Relaxed structures: R-3m Bi2Te2S(0001) on Immm RbO(011)

8 cells of Bi2Te2S(0001) on 7 of RbO(011), with [10-10] along [31-1]; the film is strained by +4.8% and +1.3% in the plane and −4.1% along its normal. The learned potential PET-MAD placed the film on the substrate, for up to three pairs of terminations. DFT then relaxed up to 6 Å on each side of the interface, with the rest of the substrate held and the rest of the film rigid, and the same atoms of each slab alone.

The interface (48 Bi, 56 O, 56 Rb, 24 S and 48 Te atoms), relaxed in r2SCAN+rVV10:
232
Lattice="-6.21 -4.6033 0 10.3501 -13.8101 0 0 0 60.48" pbc="T T F"
Rb 4.127 -16.785 7.497
Rb 2.057 -12.182 7.497
Rb 6.197 -12.182 7.497
Rb -0.013 -7.579 7.497
Rb 4.127 -7.579 7.497
Rb -2.083 -2.975 7.497
Rb 2.057 -2.975 7.497
O 4.124 -13.958 8.053
O 8.264 -13.958 8.053
O -2.086 -9.355 8.053
O 2.054 -9.355 8.053
O 6.194 -9.355 8.053
O -4.156 -4.752 8.053
O -0.016 -4.752 8.053
O 4.123 -12.97 9.201
O 8.263 -12.97 9.201
O -2.087 -8.367 9.201
O 2.053 -8.367 9.201
O 6.193 -8.367 9.201
O -4.157 -3.763 9.201
O -0.017 -3.763 9.201
Rb 2.058 -14.766 9.742
Rb 6.199 -14.766 9.742
Rb -0.012 -10.162 9.742
Rb 4.128 -10.162 9.742
Rb -2.082 -5.559 9.742
Rb 2.058 -5.559 9.742
Rb -0.012 -0.956 9.742
Rb 4.14 -12.904 12.064
Rb 8.28 -12.904 12.064
Rb -2.07 -8.301 12.064
Rb 2.07 -8.301 12.064
Rb 6.21 -8.301 12.064
Rb -4.14 -3.698 12.064
Rb 0 -3.698 12.064
O 2.07 -14.71 12.601
O 6.21 -14.71 12.601
O 0 -10.106 12.601
O 4.14 -10.106 12.601
O -2.07 -5.503 12.601
O 2.07 -5.503 12.601
O 0 -0.9 12.601
O 4.14 -18.334 13.757
O 2.07 -13.73 13.757
O 6.21 -13.73 13.757
O 0 -9.127 13.757
O 4.14 -9.127 13.757
O -2.07 -4.524 13.757
O 2.07 -4.524 13.757
Rb 4.14 -15.536 14.293
Rb 2.07 -10.932 14.293
Rb 6.21 -10.932 14.293
Rb -4.14 -6.329 14.293
Rb 0 -6.329 14.293
Rb 4.14 -6.329 14.293
Rb -2.07 -1.725 14.293
Rb 4.14 -18.264 16.605
Rb 2.07 -13.661 16.605
Rb 6.21 -13.661 16.605
Rb 0 -9.058 16.605
Rb 4.14 -9.058 16.605
Rb -2.07 -4.454 16.605
Rb 2.07 -4.454 16.605
O 4.14 -15.466 17.141
O 2.07 -10.863 17.141
O 6.21 -10.863 17.141
O -4.14 -6.26 17.141
O 0 -6.26 17.141
O 4.14 -6.26 17.141
O -2.07 -1.656 17.141
O 4.14 -14.487 18.297
O 8.28 -14.487 18.297
O -2.07 -9.884 18.297
O 2.07 -9.884 18.297
O 6.21 -9.884 18.297
O -4.14 -5.28 18.297
O 0 -5.28 18.297
Rb 0.003 -11.69 18.843
Rb 4.141 -11.692 18.844
Rb 8.282 -11.69 18.85
Rb 2.075 -7.082 18.847
Rb 6.214 -16.289 18.856
Rb -2.064 -7.078 18.854
Rb 0.006 -2.475 18.857
Rb 4.176 -14.431 21.179
Rb 8.337 -14.421 21.198
Rb -1.998 -9.809 21.166
Rb 2.118 -9.82 21.154
Rb 6.242 -9.83 21.161
Rb -4.061 -5.205 21.203
Rb 0.085 -5.202 21.188
O 6.257 -16.26 21.735
O 0.059 -11.662 21.685
O 4.171 -11.668 21.698
O 8.306 -11.666 21.721
O 2.159 -7.052 21.696
O -1.97 -7.049 21.719
O 0.081 -2.444 21.735
O 2.091 -15.23 22.767
O 6.253 -15.223 22.781
O 0.063 -10.645 22.754
O 4.17 -10.638 22.755
O -1.967 -6.029 22.782
O 2.166 -6.038 22.766
O 0.08 -1.415 22.788
Rb 2.107 -12.427 23.518
Rb 0.139 -7.828 23.537
Rb 4.239 -7.836 23.512
Rb 4.153 -16.977 23.576
Rb 6.209 -12.399 23.552
Rb -2.003 -3.17 23.573
Rb 2.193 -3.199 23.557
Te 3.617 -14.079 26.601
Te 8.016 -13.523 26.641
Te 0.983 -10.574 26.612
Te 5.408 -10.018 26.59
Te -1.628 -7.155 26.692
Te 2.775 -6.554 26.654
Te -4.167 -3.743 26.686
Te 0.202 -3.153 26.706
Bi 1.225 -13.124 28.33
Bi 5.617 -12.55 28.343
Bi 3.038 -9.099 28.347
Bi 3.8 -16.58 28.375
Bi -1.362 -9.678 28.383
Bi -3.961 -6.232 28.425
Bi 0.444 -5.656 28.414
Bi -2.152 -2.199 28.409
S 5.875 -15.028 29.976
S 3.321 -11.608 29.963
S 7.702 -11.009 29.961
S 0.723 -8.183 29.992
S 5.139 -7.599 29.973
S -1.897 -4.705 30.006
S 2.512 -4.151 30.004
S -0.086 -0.653 29.994
Bi 3.538 -14.118 31.698
Bi 7.937 -13.542 31.698
Bi 0.951 -10.665 31.698
Bi 5.349 -10.09 31.698
Bi -1.637 -7.213 31.698
Bi 2.762 -6.637 31.698
Bi -4.224 -3.76 31.698
Bi 0.174 -3.185 31.698
Te 3.775 -16.634 33.406
Te 1.187 -13.181 33.406
Te 5.586 -12.606 33.406
Te -1.4 -9.729 33.406
Te 2.998 -9.153 33.406
Te -3.988 -6.276 33.406
Te 0.411 -5.701 33.406
Te -2.176 -2.248 33.406
Te 5.882 -15.066 36.421
Te 3.294 -11.613 36.421
Te 7.693 -11.038 36.421
Te 0.707 -8.161 36.421
Te 5.105 -7.585 36.421
Te -1.881 -4.708 36.421
Te 2.518 -4.133 36.421
Te -0.07 -0.68 36.421
Bi 3.531 -14.127 38.13
Bi 7.93 -13.551 38.13
Bi 0.944 -10.674 38.13
Bi 5.342 -10.099 38.13
Bi -1.644 -7.222 38.13
Bi 2.755 -6.646 38.13
Bi -4.231 -3.769 38.13
Bi 0.167 -3.194 38.13
S 3.793 -16.617 39.803
S 1.205 -13.165 39.803
S 5.604 -12.589 39.803
S -1.382 -9.712 39.803
S 3.016 -9.137 39.803
S -3.97 -6.26 39.803
S 0.429 -5.684 39.803
S -2.159 -2.232 39.803
Bi 5.867 -15.077 41.476
Bi 3.279 -11.624 41.476
Bi 7.678 -11.049 41.476
Bi 0.692 -8.172 41.476
Bi 5.091 -7.596 41.476
Bi -1.896 -4.719 41.476
Bi 2.503 -4.144 41.476
Bi -0.084 -0.691 41.476
Te 3.516 -14.14 43.184
Te 7.915 -13.565 43.184
Te 0.929 -10.688 43.184
Te 5.327 -10.112 43.184
Te -1.659 -7.235 43.184
Te 2.74 -6.66 43.184
Te -4.247 -3.783 43.184
Te 0.152 -3.207 43.184
Te 3.812 -16.6 46.199
Te 1.224 -13.148 46.199
Te 5.623 -12.572 46.199
Te -1.363 -9.695 46.199
Te 3.035 -9.12 46.199
Te -3.951 -6.242 46.199
Te 0.448 -5.667 46.199
Te -2.14 -2.215 46.199
Bi 5.86 -15.086 47.908
Bi 3.272 -11.633 47.908
Bi 7.671 -11.058 47.908
Bi 0.685 -8.181 47.908
Bi 5.084 -7.605 47.908
Bi -1.903 -4.728 47.908
Bi 2.496 -4.153 47.908
Bi -0.091 -0.7 47.908
S 3.511 -14.146 49.569
S 7.91 -13.57 49.569
S 0.924 -10.693 49.569
S 5.323 -10.118 49.569
S -1.664 -7.241 49.569
S 2.735 -6.665 49.569
S -4.251 -3.788 49.569
S 0.148 -3.213 49.569
Bi 3.769 -16.644 51.259
Bi 1.182 -13.192 51.259
Bi 5.58 -12.616 51.259
Bi -1.406 -9.739 51.259
Bi 2.993 -9.164 51.259
Bi -3.993 -6.287 51.259
Bi 0.405 -5.711 51.259
Bi -2.182 -2.259 51.259
Te 5.811 -15.135 52.963
Te 3.224 -11.682 52.963
Te 7.622 -11.107 52.963
Te 0.636 -8.23 52.963
Te 5.035 -7.655 52.963
Te -1.951 -4.777 52.963
Te 2.447 -4.202 52.963
Te -0.14 -0.75 52.963

The strained slab of R-3m Bi2Te2S(0001) alone (48 Bi, 24 S and 48 Te atoms), relaxed in r2SCAN+rVV10:
120
Lattice="-6.21 -4.6033 0 10.3501 -13.8101 0 0 0 40.32" pbc="T T F"
Te 3.595 -14.074 6.999
Te 7.993 -13.498 7.002
Te 1.005 -10.621 6.998
Te 5.404 -10.045 7.001
Te -1.579 -7.168 6.999
Te 2.818 -6.595 7
Te -4.168 -3.714 7.001
Te 0.233 -3.14 7.002
Bi 3.824 -16.592 8.704
Bi 1.237 -13.14 8.702
Bi 5.634 -12.565 8.703
Bi -1.351 -9.688 8.702
Bi 3.047 -9.114 8.703
Bi -3.936 -6.233 8.704
Bi 0.462 -5.659 8.705
Bi -2.126 -2.206 8.704
S 5.89 -15.066 10.394
S 3.302 -11.615 10.395
S 7.701 -11.038 10.392
S 0.716 -8.162 10.393
S 5.112 -7.588 10.392
S -1.87 -4.708 10.394
S 2.527 -4.133 10.393
S -0.059 -0.679 10.392
Bi 3.542 -14.127 12.057
Bi 7.94 -13.551 12.057
Bi 0.954 -10.674 12.057
Bi 5.353 -10.099 12.057
Bi -1.633 -7.222 12.057
Bi 2.765 -6.646 12.057
Bi -4.221 -3.769 12.057
Bi 0.178 -3.194 12.057
Te 3.778 -16.643 13.765
Te 1.191 -13.19 13.765
Te 5.59 -12.615 13.765
Te -1.397 -9.738 13.765
Te 3.002 -9.162 13.765
Te -3.984 -6.285 13.765
Te 0.415 -5.71 13.765
Te -2.173 -2.257 13.765
Te 5.885 -15.075 16.78
Te 3.298 -11.622 16.78
Te 7.696 -11.047 16.78
Te 0.71 -8.17 16.78
Te 5.109 -7.594 16.78
Te -1.877 -4.717 16.78
Te 2.521 -4.142 16.78
Te -0.066 -0.689 16.78
Bi 3.535 -14.136 18.489
Bi 7.933 -13.56 18.489
Bi 0.947 -10.683 18.489
Bi 5.346 -10.108 18.489
Bi -1.64 -7.231 18.489
Bi 2.758 -6.655 18.489
Bi -4.228 -3.778 18.489
Bi 0.171 -3.203 18.489
S 3.796 -16.626 20.162
S 1.209 -13.174 20.162
S 5.607 -12.598 20.162
S -1.379 -9.721 20.162
S 3.02 -9.146 20.162
S -3.966 -6.269 20.162
S 0.432 -5.693 20.162
S -2.155 -2.241 20.162
Bi 5.87 -15.086 21.835
Bi 3.283 -11.633 21.835
Bi 7.682 -11.058 21.835
Bi 0.695 -8.181 21.835
Bi 5.094 -7.605 21.835
Bi -1.892 -4.728 21.835
Bi 2.507 -4.153 21.835
Bi -0.081 -0.7 21.835
Te 3.519 -14.149 23.543
Te 7.918 -13.574 23.543
Te 0.932 -10.697 23.543
Te 5.331 -10.121 23.543
Te -1.655 -7.244 23.543
Te 2.743 -6.669 23.543
Te -4.243 -3.792 23.543
Te 0.156 -3.216 23.543
Te 3.815 -16.609 26.558
Te 1.228 -13.157 26.558
Te 5.626 -12.581 26.558
Te -1.36 -9.704 26.558
Te 3.039 -9.129 26.558
Te -3.947 -6.252 26.558
Te 0.451 -5.676 26.558
Te -2.136 -2.224 26.558
Bi 5.863 -15.095 28.267
Bi 3.276 -11.642 28.267
Bi 7.675 -11.067 28.267
Bi 0.688 -8.19 28.267
Bi 5.087 -7.614 28.267
Bi -1.899 -4.737 28.267
Bi 2.5 -4.162 28.267
Bi -0.088 -0.709 28.267
S 3.515 -14.155 29.928
S 7.914 -13.579 29.928
S 0.927 -10.702 29.928
S 5.326 -10.127 29.928
S -1.66 -7.25 29.928
S 2.739 -6.675 29.928
S -4.248 -3.797 29.928
S 0.151 -3.222 29.928
Bi 3.773 -16.653 31.618
Bi 1.185 -13.201 31.618
Bi 5.584 -12.625 31.618
Bi -1.403 -9.748 31.618
Bi 2.996 -9.173 31.618
Bi -3.99 -6.296 31.618
Bi 0.409 -5.72 31.618
Bi -2.179 -2.268 31.618
Te 5.815 -15.144 33.322
Te 3.227 -11.692 33.322
Te 7.626 -11.116 33.322
Te 0.64 -8.239 33.322
Te 5.038 -7.664 33.322
Te -1.948 -4.787 33.322
Te 2.451 -4.211 33.322
Te -0.137 -0.759 33.322
